Relaxed crystal structures

InZr2SiN5 (P63/mmc), relaxed in r2SCAN:
{"group": "P6_3/mmc", "cell": {"a": 3.224, "c": 23.27}, "sites": [["In", "2a", 0, 0, 0], ["Zr", "4f", "1/3", "2/3", 0.6201], ["Si", "2b", 0, 0, 0.25], ["N", "2c", "1/3", "2/3", 0.25], ["N", "4e", 0, 0, 0.1625], ["N", "4f", "1/3", "2/3", 0.0587]]}

InZr2SiN5 (P4/nmm), relaxed in r2SCAN:
{"group": "P4/nmm", "origin": 2, "cell": {"a": 6.738, "c": 4.981}, "sites": [["Si", "2a", 0.75, 0.25, 0], ["In", "2c", 0.25, 0.25, 0.0608], ["Zr", "4e", 0, 0, 0.5], ["N", "8i", 0.25, 0.5576, 0.2289], ["N", "2c", 0.25, 0.25, 0.637]]}

InZr2SiN5 (Pnma), relaxed in r2SCAN:
{"group": "Pnma", "cell": {"a": 5.377, "b": 6.926, "c": 12.049}, "sites": [["In", "4c", 0.2695, 0.25, 0.4235], ["Zr", "8d", 0.242, 0.0237, 0.174], ["Si", "4c", 0.7687, 0.25, 0.5886], ["N", "4c", 0.5103, 0.25, 0.2153], ["N", "4c", 0.1046, 0.25, 0.5922], ["N", "4c", 0.6735, 0.25, 0.4524], ["N", "8d", 0.6518, 0.0525, 0.6584]]}

InZr2SiN5 (P4/ncc), relaxed in r2SCAN:
{"group": "P4/ncc", "origin": 2, "cell": {"a": 6.451, "c": 10.128}, "sites": [["Si", "4b", 0.75, 0.25, 0], ["In", "4c", 0.25, 0.25, 0.021], ["Zr", "8f", 0.0525, 0.9475, 0.25], ["N", "16g", 0.5641, 0.3306, 0.1106], ["N", "4c", 0.25, 0.25, 0.3099]]}

InZr2SiN5 (Pbcn), relaxed in r2SCAN:
{"group": "Pbcn", "cell": {"a": 5.418, "b": 13.976, "c": 11.957}, "sites": [["In", "8d", 0.2593, 0.5014, 0.1656], ["Zr", "8d", 0.2687, 0.7537, 0.1657], ["Zr", "8d", 0.2758, 0.6224, 0.8897], ["Si", "8d", 0.777, 0.6272, 0.0833], ["N", "8d", 0.1094, 0.6291, 0.0814], ["N", "8d", 0.6716, 0.5256, 0.1485], ["N", "8d", 0.6568, 0.728, 0.149], ["N", "8d", 0.6732, 0.6321, 0.9479], ["N", "4c", 0, 0.3951, 0.25], ["N", "4c", 0, 0.8386, 0.25]]}

InZr2SiN5 (P2/c), relaxed in r2SCAN:
{"group": "P2/c", "cell": {"a": 11.808, "b": 6.681, "c": 5.648, "beta": 91.94}, "sites": [["N", "2e", 0, 0.1229, 0.25], ["N", "2e", 0, 0.6262, 0.25], ["Zr", "4g", 0.126, 0.1266, 0.5819], ["Zr", "4g", 0.1183, 0.6191, 0.5885], ["N", "4g", 0.1976, 0.1355, 0.9316], ["N", "4g", 0.1961, 0.6233, 0.9257], ["Si", "4g", 0.3479, 0.1197, 0.932], ["In", "4g", 0.3947, 0.6486, 0.929], ["N", "4g", 0.3687, 0.079, 0.6297], ["N", "4g", 0.4098, 0.6632, 0.5426]]}

InZr2SiN5 (P21/c), relaxed in r2SCAN:
{"group": "P2_1/c", "cell": {"a": 11.621, "b": 6.762, "c": 5.619, "beta": 88.94}, "sites": [["N", "4e", -0.0046, 0.3767, 0.2451], ["Zr", "4e", 0.106, 0.3746, 0.5734], ["Zr", "4e", 0.1456, 0.8796, 0.5664], ["N", "4e", 0.2028, 0.3473, 0.8918], ["N", "4e", 0.1964, 0.8869, 0.919], ["Si", "4e", 0.3526, 0.3586, 0.9036], ["In", "4e", 0.3925, 0.8805, 0.8967], ["N", "4e", 0.4061, 0.3325, 0.6009], ["N", "4e", 0.3638, 0.9121, 0.5269]]}

InZr2SiN5 (P2/c), relaxed in r2SCAN:
{"group": "P2/c", "cell": {"a": 12.856, "b": 6.595, "c": 5.589, "beta": 108.34}, "sites": [["N", "2e", 0, 0.121, 0.25], ["N", "2e", 0, 0.629, 0.25], ["Zr", "4g", 0.1162, 0.1275, 0.009], ["Zr", "4g", 0.1194, 0.6209, 0.0059], ["N", "4g", 0.1997, 0.1283, 0.7304], ["N", "4g", 0.1921, 0.6271, 0.7221], ["Si", "4g", 0.35, 0.1184, 0.8349], ["In", "4g", 0.3993, 0.6542, 0.8673], ["N", "4g", 0.3799, 0.0742, 0.557], ["N", "4g", 0.4084, 0.6594, 0.4849]]}

InZr2SiN5 (C2/c), relaxed in r2SCAN:
{"group": "C2/c", "cell": {"a": 23.575, "b": 6.691, "c": 5.656, "beta": 92.08}, "sites": [["N", "8f", 0.7518, 0.1233, 0.2527], ["Zr", "8f", 0.8166, 0.1275, 0.5808], ["Zr", "8f", 0.806, 0.6156, 0.5917], ["N", "8f", 0.8487, 0.1409, 0.9341], ["N", "8f", 0.8481, 0.6194, 0.9239], ["Si", "8f", 0.9234, 0.1216, 0.9322], ["In", "8f", 0.9467, 0.6463, 0.9263], ["N", "8f", 0.9318, 0.0807, 0.6275], ["N", "8f", 0.956, 0.6648, 0.541]]}

InZr2SiN5 (Cm), relaxed in r2SCAN:
{"group": "Cm", "cell": {"a": 5.736, "b": 9.953, "c": 11.686, "beta": 92.18}, "sites": [["In", "2a", 0, 0, 0], ["In", "4b", 0.2157, 0.1688, 0.7866], ["Zr", "2a", 0.0459, 0, 0.5008], ["Zr", "2a", 0.6993, 0, 0.2568], ["Zr", "4b", 0.0427, 0.3329, 0.5274], ["Zr", "4b", 0.1982, 0.1661, 0.2773], ["Si", "2a", 0.7154, 0, 0.7391], ["Si", "4b", 0.0174, 0.3323, 0.0373], ["N", "2a", 0.0327, 0, 0.1874], ["N", "2a", 0.3753, 0, 0.3845], ["N", "2a", 0.6071, 0, 0.0143], ["N", "2a", 0.74, 0, 0.5884], ["N", "2a", 0.9891, 0, 0.8118], ["N", "4b", 0.0209, 0.3253, 0.1865], ["N", "4b", 0.0647, 0.3545, 0.7497], ["N", "4b", 0.206, 0.1607, 0.5805], ["N", "4b", 0.2233, 0.2062, 0.9894], ["N", "4b", 0.369, 0.3348, 0.3829]]}

InZr2SiN5 (C2/c), relaxed in r2SCAN:
{"group": "C2/c", "cell": {"a": 23.86, "b": 6.622, "c": 5.604, "beta": 91.65}, "sites": [["N", "8f", 0.7504, 0.1242, 0.267], ["Zr", "8f", 0.8108, 0.1344, 0.5722], ["In", "8f", 0.8082, 0.6187, 0.5785], ["N", "8f", 0.8511, 0.126, 0.9254], ["N", "8f", 0.8573, 0.6336, 0.9206], ["Si", "8f", 0.9235, 0.1197, 0.9365], ["Zr", "8f", 0.9429, 0.6573, 0.9286], ["N", "8f", 0.942, 0.0716, 0.6406], ["N", "8f", 0.9549, 0.6525, 0.5442]]}

InZr2SiN5 (Pbcn), relaxed in r2SCAN:
{"group": "Pbcn", "cell": {"a": 23.85, "b": 6.698, "c": 5.636}, "sites": [["N", "8d", 0.7551, 0.1106, 0.3008], ["Zr", "8d", 0.8227, 0.121, 0.6051], ["Zr", "8d", 0.8054, 0.6145, 0.6225], ["N", "8d", 0.8512, 0.1488, 0.9576], ["N", "8d", 0.8488, 0.6159, 0.9487], ["Si", "8d", 0.9246, 0.1243, 0.9421], ["In", "8d", 0.9463, 0.6435, 0.9313], ["N", "8d", 0.9316, 0.0809, 0.6342], ["N", "8d", 0.9578, 0.6653, 0.5453]]}

InZr2SiN5 (P21/m), relaxed in r2SCAN:
{"group": "P2_1/m", "cell": {"a": 11.825, "b": 3.234, "c": 5.894, "beta": 86.31}, "sites": [["N", "2e", 0.0113, 0.75, 0.7555], ["Zr", "2e", 0.113, 0.75, 0.0921], ["Zr", "2e", 0.1358, 0.25, 0.6066], ["N", "2e", 0.1975, 0.75, 0.3959], ["N", "2e", 0.1964, 0.25, 0.927], ["Si", "2e", 0.3457, 0.75, 0.4008], ["In", "2e", 0.3927, 0.25, 0.9038], ["N", "2e", 0.4137, 0.75, 0.1371], ["N", "2e", 0.3592, 0.25, 0.5412]]}
